Relaxed crystal structures

PrRh3B (Pm-3m), relaxed in r2SCAN:
{"group": "Pm-3m", "cell": {"a": 4.246}, "sites": [["Pr", "1a", 0, 0, 0], ["Rh", "3c", 0, 0.5, 0.5], ["B", "1b", 0.5, 0.5, 0.5]]}

Sr3PbO (Pm-3m), relaxed in r2SCAN:
{"group": "Pm-3m", "cell": {"a": 5.168}, "sites": [["Sr", "3c", 0, 0.5, 0.5], ["Pb", "1a", 0, 0, 0], ["O", "1b", 0.5, 0.5, 0.5]]}

Sr3SnO (Pm-3m), relaxed in r2SCAN:
{"group": "Pm-3m", "cell": {"a": 5.146}, "sites": [["Sr", "3c", 0, 0.5, 0.5], ["Sn", "1a", 0, 0, 0], ["O", "1b", 0.5, 0.5, 0.5]]}
